Relaxed point defects in AgInHg2Se4 (I-42m)

Each is one defect in a periodic cell, named by the atoms that it adds and removes. Nearby atoms may have rearranged, and its site needn't be the most stable one. Unless it was free, the lattice is the bulk crystal's, which may come from another functional.

One Ag vacancy (Ag15Hg32In16Se64, charge -1), relaxed in r2SCAN:
127
Lattice="0 -12.3363 -12.1143 -12.3363 0 -12.1143 12.3363 0 -12.1143" pbc="T T T"
Se -1.515 -10.814 -31.791
Se -4.632 -10.806 -28.823
Se 1.529 -10.812 -28.833
Se -1.525 -7.7 -28.821
Hg 3.09 -12.329 -27.267
Hg 0.015 -9.254 -27.268
Hg -6.186 -9.279 -27.246
Hg -3.056 -6.148 -27.246
Se -7.753 -10.79 -25.696
Se -1.557 -10.777 -25.692
Se 4.621 -10.778 -25.689
Se -4.609 -7.726 -25.693
Se 1.56 -7.718 -25.689
Se -1.543 -4.585 -25.693
Ag -6.197 -12.335 -24.241
In -9.275 -9.274 -24.207
In 3.089 -9.25 -24.23
In -3.086 -9.249 -24.224
Ag 0.003 -6.141 -24.236
In -3.056 -3.06 -24.203
Se -10.88 -10.881 -22.944
Se -1.449 -1.459 -22.938
Se -4.616 -10.782 -22.758
Se 1.561 -10.78 -22.755
Se 7.756 -10.791 -22.756
Se -7.731 -7.734 -22.757
Se -1.553 -7.721 -22.756
Se 4.614 -7.725 -22.755
Se -4.599 -4.604 -22.755
Se 1.548 -4.585 -22.755
Hg -9.348 -12.255 -21.304
Hg -12.247 -9.347 -21.302
Hg -0.087 -2.996 -21.292
Hg -2.978 -0.084 -21.299
Hg -3.08 -12.33 -21.197
Hg -6.182 -9.26 -21.194
Hg -0.004 -9.256 -21.193
Hg 6.194 -9.275 -21.22
Hg -9.252 -6.183 -21.194
Hg -3.078 -6.16 -21.192
Hg 3.065 -6.149 -21.22
Hg -6.146 -3.081 -21.192
Se -7.715 -10.835 -19.655
Se -10.832 -7.712 -19.657
Se -4.62 -1.5 -19.654
Se 1.519 -1.519 -19.679
Se -1.522 -10.813 -19.614
Se 4.64 -10.805 -19.627
Se -4.638 -7.7 -19.628
Se 1.53 -7.697 -19.627
Se 7.7 -7.695 -19.638
Se -7.695 -4.638 -19.63
Se -1.506 -4.626 -19.649
Se 4.64 -4.638 -19.636
In -6.166 -12.333 -18.171
Ag -9.251 -9.252 -18.208
Ag -3.079 -9.253 -18.156
Ag 3.065 -9.273 -18.154
Ag 9.276 -9.269 -18.211
In -12.329 -6.168 -18.171
In -6.166 -6.168 -18.171
In -0.003 -6.17 -18.167
In 6.17 -6.168 -18.17
Ag -9.248 -3.08 -18.162
Ag -3.084 -3.081 -18.203
Ag 3.066 -3.061 -18.211
In -6.166 -0.002 -18.169
In 0.003 0.001 -18.208
Se -4.617 -10.835 -16.678
Se 1.523 -10.816 -16.657
Se -7.694 -7.701 -16.706
Se -1.499 -7.719 -16.674
Se 4.64 -7.698 -16.698
Se -10.826 -4.623 -16.681
Se -4.636 -4.64 -16.704
Se 1.532 -4.637 -16.708
Se 7.701 -4.638 -16.699
Se -7.714 -1.502 -16.677
Se -1.522 -1.526 -16.719
Se 4.64 -1.531 -16.706
Hg -6.145 -9.256 -15.157
Hg -9.248 -6.158 -15.158
Hg -3.078 -6.186 -15.16
Hg -6.182 -3.084 -15.158
Hg -0.005 -3.086 -15.153
Hg -3.081 -0.011 -15.154
Hg -2.972 -12.245 -15.052
Hg 3.064 -6.189 -15.133
Hg 6.195 -3.062 -15.128
Hg -12.231 -2.99 -15.052
Hg -9.356 -0.097 -15.05
Hg -0.085 -9.358 -15.045
Se -4.595 -7.737 -13.574
Se 1.548 -7.748 -13.579
Se -7.741 -4.595 -13.575
Se -1.557 -4.617 -13.578
Se 4.611 -4.611 -13.578
Se -4.618 -1.557 -13.577
Se 1.56 -1.558 -13.575
Se 7.755 -1.544 -13.576
Se -1.439 -10.894 -13.384
Se -10.899 -1.439 -13.384
In -3.05 -9.282 -12.141
Ag -6.169 -6.166 -12.131
Ag 0 -6.195 -12.125
Ag 6.171 -6.168 -12.115
In -9.286 -3.051 -12.139
In -3.086 -3.086 -12.119
In 3.089 -3.088 -12.109
Ag 0.001 0 -12.122
Ag 6.198 0 -12.121
Se -1.544 -7.751 -10.644
Se -4.608 -4.612 -10.643
Se 1.558 -4.619 -10.644
Se -1.556 -1.56 -10.643
Se 4.62 -1.558 -10.642
Se -7.748 -1.548 -10.644
Hg -3.057 -6.189 -9.107
Hg -6.184 -3.064 -9.106
Hg 0.013 -3.085 -9.083
Hg 3.089 -0.01 -9.08
Se -1.526 -4.639 -7.515
Se -4.636 -1.531 -7.514
Se 1.524 -1.523 -7.501
Ag -3.057 -3.064 -6.04
In 0.002 0 -6.015
Se -1.514 -1.523 -4.541

Ag in place of one Hg atom (Ag17Hg31In16Se64, charge -1), relaxed in r2SCAN:
128
Lattice="0 -12.3363 -12.1143 -12.3363 0 -12.1143 12.3363 0 -12.1143" pbc="T T T"
Hg -3.043 -12.282 -33.268
Ag -0.009 -9.264 -33.311
Se -1.502 -10.779 -31.758
In -0.038 -12.327 -30.314
Ag -3.069 -9.266 -30.305
Se -4.643 -10.807 -28.82
Se 1.519 -10.815 -28.835
Se -1.522 -7.688 -28.829
Hg 3.068 -12.328 -27.276
Hg 0.002 -9.254 -27.288
Se -7.724 -10.773 -25.696
Se -1.558 -10.775 -25.696
Se 4.605 -10.779 -25.696
Se -4.612 -7.719 -25.693
Se 1.552 -7.725 -25.696
Se -1.563 -4.606 -25.693
Ag -12.32 -12.315 -24.219
Ag -6.177 -12.334 -24.231
Ag 6.172 -12.329 -24.234
In -9.269 -9.28 -24.205
In -3.089 -9.253 -24.233
In 3.084 -9.246 -24.233
Ag -0.002 -6.163 -24.237
Se -4.616 -10.773 -22.756
Se 1.559 -10.778 -22.761
Se 7.733 -10.785 -22.767
Se -10.823 -10.733 -22.751
Se -7.74 -7.714 -22.763
Se -1.561 -7.724 -22.761
Se 4.614 -7.727 -22.758
Se -4.614 -4.61 -22.764
Se 1.553 -4.603 -22.761
Se -1.567 -1.542 -22.76
Hg -9.31 -12.289 -21.277
Hg 0 -9.251 -21.206
Hg 6.202 -9.252 -21.207
Hg -6.203 -9.248 -21.208
Hg -3.09 -6.165 -21.201
Hg 3.089 -6.159 -21.21
Hg 0.004 -3.051 -21.204
Hg -9.302 -6.226 -21.143
Se -7.717 -10.814 -19.642
Se -1.531 -10.808 -19.637
Se 4.644 -10.802 -19.637
Se -10.854 -7.73 -19.65
Se -4.65 -7.696 -19.638
Se 1.526 -7.69 -19.637
Se 7.711 -7.685 -19.641
Se -7.7 -4.642 -19.643
Se -1.527 -4.633 -19.64
Se 4.639 -4.634 -19.634
Se -4.647 -1.522 -19.645
Se 1.532 -1.511 -19.637
In -6.181 -12.328 -18.188
In 0 -12.334 -18.172
Ag -9.271 -9.229 -18.198
Ag -3.09 -9.249 -18.177
Ag 3.086 -9.25 -18.177
In -12.305 -6.177 -18.199
In -6.176 -6.163 -18.176
In -0.006 -6.164 -18.174
In 6.174 -6.172 -18.187
Ag -3.09 -3.074 -18.182
Ag 3.076 -3.072 -18.185
Se -4.648 -10.812 -16.709
Se 1.522 -10.804 -16.701
Se -7.698 -7.695 -16.707
Se -1.525 -7.696 -16.701
Se 4.645 -7.689 -16.706
Se -10.812 -4.632 -16.701
Se -4.643 -4.639 -16.706
Se 1.529 -4.642 -16.706
Se 7.693 -4.642 -16.705
Se -7.698 -1.524 -16.704
Se -1.527 -1.536 -16.697
Se 4.64 -1.524 -16.705
Hg -6.167 -9.247 -15.15
Hg -9.256 -6.164 -15.157
Hg 9.265 -6.174 -15.16
Hg 6.168 -3.083 -15.151
Hg -3.084 -0.002 -15.156
Hg -3.077 -12.32 -15.141
Hg 3.085 -12.333 -15.141
Hg 6.168 -9.255 -15.149
Hg 0.002 -9.248 -15.12
Hg -3.087 -6.167 -15.145
Hg 3.075 -6.183 -15.14
Hg -6.168 -3.082 -15.148
Hg -0.002 -3.085 -15.146
Se -1.568 -10.772 -13.57
Se -4.62 -7.722 -13.583
Se 1.559 -7.721 -13.564
Se -7.728 -4.61 -13.579
Se -1.559 -4.611 -13.577
Se 4.607 -4.608 -13.582
Se -10.785 -1.551 -13.576
Se -4.616 -1.552 -13.576
Se 1.557 -1.557 -13.576
Se 7.723 -1.554 -13.581
In -3.076 -9.217 -12.095
Ag -6.165 -6.161 -12.117
Ag -0.029 -6.181 -12.098
Ag 6.157 -6.171 -12.118
In -9.252 -3.077 -12.118
In -3.091 -3.086 -12.117
In 3.075 -3.091 -12.108
In 9.254 -3.074 -12.109
Ag -0.002 -0.001 -12.121
Se 4.61 -1.556 -10.651
Se -1.517 -7.773 -10.635
Se -4.604 -4.611 -10.638
Se 1.563 -4.624 -10.642
Se -7.732 -1.557 -10.64
Se -1.557 -1.562 -10.646
Hg -3.02 -6.216 -9.156
Hg -6.167 -3.085 -9.104
Hg -0.005 -3.114 -9.089
Hg 6.165 -3.085 -9.085
Hg -3.088 -0.006 -9.095
Hg 3.092 -0.001 -9.086
Se -1.537 -4.651 -7.52
Se -4.644 -1.528 -7.52
Se 1.521 -1.527 -7.526
Ag -3.081 -3.091 -6.069
Ag 3.084 -3.086 -6.067
In 6.169 -0.001 -6.062
Se -1.532 -1.523 -4.591
Hg 0.004 -3.083 -3.034

One Hg vacancy (Ag16Hg31In16Se64, charge -2), relaxed in r2SCAN:
127
Lattice="0 -12.3363 -12.1143 -12.3363 0 -12.1143 12.3363 0 -12.1143" pbc="T T T"
Hg -2.994 -12.155 -33.156
Se -1.271 -10.687 -31.91
Ag -2.971 -9.37 -30.462
In -0.064 -12.304 -30.332
Se -4.615 -10.785 -28.856
Se 1.53 -10.798 -28.861
Se -1.541 -7.702 -28.86
Hg -3.089 -12.326 -27.278
Hg 3.037 -12.316 -27.285
Hg -6.165 -9.281 -27.262
Hg -0.004 -9.251 -27.325
Hg -3.046 -6.187 -27.284
Hg -9.27 -12.334 -27.235
Se -7.748 -10.765 -25.67
Se -1.561 -10.767 -25.697
Se 4.597 -10.774 -25.699
Se -4.612 -7.722 -25.698
Se 1.544 -7.729 -25.694
Se -1.562 -4.598 -25.689
Ag -6.188 -12.334 -24.219
In -9.318 -9.293 -24.16
In -3.099 -9.255 -24.225
In 3.084 -9.242 -24.224
Ag 0 -6.157 -24.235
In -3.06 -3.05 -24.205
Ag -12.216 -12.185 -24.077
Se 1.558 -10.781 -22.757
Se 7.736 -10.81 -22.775
Se -7.747 -7.688 -22.776
Se -1.57 -7.72 -22.756
Se -4.604 -4.598 -22.763
Se -1.58 -1.482 -22.752
Se -4.633 -10.758 -22.74
Se 4.622 -7.741 -22.742
Se 1.538 -4.584 -22.748
Se -10.954 -10.474 -22.569
Hg -9.475 -12.239 -21.396
Hg -6.295 -9.262 -21.195
Hg -0.004 -9.252 -21.204
Hg 6.286 -9.238 -21.194
Hg -3.107 -6.168 -21.178
Hg 3.086 -6.153 -21.232
Hg -0.01 -2.97 -21.212
Hg -9.355 -6.355 -21.044
Se -11.081 -7.813 -19.792
Se -7.782 -10.832 -19.652
Se 7.771 -7.667 -19.65
Se -7.716 -4.665 -19.657
Se -1.519 -4.627 -19.653
Se -4.639 -1.498 -19.657
Se -1.539 -10.81 -19.635
Se 4.662 -10.79 -19.644
Se -4.678 -7.705 -19.643
Se 1.522 -7.683 -19.638
Se 4.647 -4.653 -19.63
Se 1.548 -1.507 -19.621
Ag -9.373 -9.131 -18.349
In -6.208 -12.298 -18.196
In 6.169 -12.334 -18.171
Ag 3.08 -9.257 -18.187
Ag -3.096 -9.237 -18.184
In -12.285 -6.193 -18.215
In -6.185 -6.161 -18.17
In -0.014 -6.158 -18.172
In 6.197 -6.2 -18.196
Ag -3.098 -3.078 -18.205
Ag 3.088 -3.084 -18.185
Se -4.659 -10.798 -16.706
Se 1.514 -10.801 -16.694
Se -7.733 -7.715 -16.741
Se -1.526 -7.696 -16.694
Se 4.649 -7.701 -16.707
Se 7.691 -4.65 -16.701
Se -10.814 -4.629 -16.699
Se -4.644 -4.644 -16.696
Se 1.524 -4.643 -16.699
Se -7.706 -1.517 -16.697
Se -1.534 -1.534 -16.702
Se 4.637 -1.512 -16.7
Hg -9.257 -6.18 -15.163
Hg 6.166 -3.082 -15.154
Hg -3.076 -12.293 -15.133
Hg -6.179 -9.22 -15.147
Hg -0.004 -9.249 -15.083
Hg -3.078 -6.168 -15.121
Hg 3.068 -6.209 -15.134
Hg -6.174 -3.08 -15.143
Hg -0.025 -3.102 -15.134
Se -4.607 -7.728 -13.554
Se -7.738 -4.607 -13.57
Se 4.594 -4.603 -13.585
Se 1.548 -1.563 -13.574
Se 7.73 -1.558 -13.584
Se -4.616 -1.549 -13.568
Se -1.557 -10.788 -13.542
Se 1.541 -7.703 -13.54
Se -1.542 -4.642 -13.525
Se -10.815 -1.513 -13.521
Ag -6.163 -6.155 -12.105
Ag 6.167 -6.155 -12.134
In -9.26 -3.067 -12.107
In -3.095 -3.09 -12.106
In 3.049 -3.112 -12.092
Ag -0.016 -0.003 -12.124
Ag 6.157 -0.004 -12.135
In -3.035 -9.201 -12.047
Ag -0.137 -6.301 -11.966
Se 1.57 -4.68 -10.638
Se -4.583 -4.626 -10.608
Se -1.549 -1.578 -10.634
Se 4.593 -1.564 -10.649
Se -7.766 -1.534 -10.61
Se -1.397 -8.015 -10.462
Hg -2.873 -6.258 -9.275
Hg 0.001 -3.195 -9.097
Hg -6.175 -3.081 -9.099
Hg 6.161 -3.085 -9.081
Hg -3.092 -0.01 -9.118
Hg 3.097 0.001 -9.064
Se -1.56 -4.652 -7.504
Se -4.66 -1.506 -7.518
Se 1.503 -1.533 -7.538
Ag -3.1 -3.073 -6.071
Ag 3.084 -3.085 -6.091
In -0.001 0 -6.058
Se -1.535 -1.518 -4.584
Hg 0.015 -3.061 -3.019
